Relaxed structures from a DFT study of the gas-phase ligand exchange GaF3 + AlH3 → GaHF2 + AlH2F

They can include metastable forms and fragments. Learned potentials proposed many of the starting structures.

A free molecule (2 F, 1 Ga and 1 H atoms, singlet), relaxed in ωB97X-D3(BJ):
4
pbc="F F F"
Ga -0.102 -0.013 0.018
F 1.077 0.284 1.269
F 0.626 -0.052 -1.567
H -1.601 -0.219 0.281

The products' complex (1 Al, 3 F, 1 Ga and 3 H atoms, singlet), relaxed in ωB97X-D3(BJ):
8
pbc="F F F"
Ga -0.05 0.749 -1.148
F -0.239 -2.372 0.774
F 0.098 2.425 -0.663
F 1.292 -0.147 0.038
Al 0.023 -0.772 1.095
H -0.045 -0.151 2.525
H 0.03 0.219 -2.588
H -1.108 0.05 -0.032

An intermediate (1 Al, 3 F, 1 Ga and 3 H atoms, singlet), relaxed in ωB97X-D3(BJ):
8
pbc="F F F"
Ga 0.544 0.698 -0.954
F 0.474 0.086 -2.58
F 0.967 -0.826 0.223
F 1.65 1.978 -0.547
Al -0.618 -0.742 1.038
H -1.607 -1.843 0.518
H -0.524 -0.061 2.448
H -0.885 0.709 -0.145
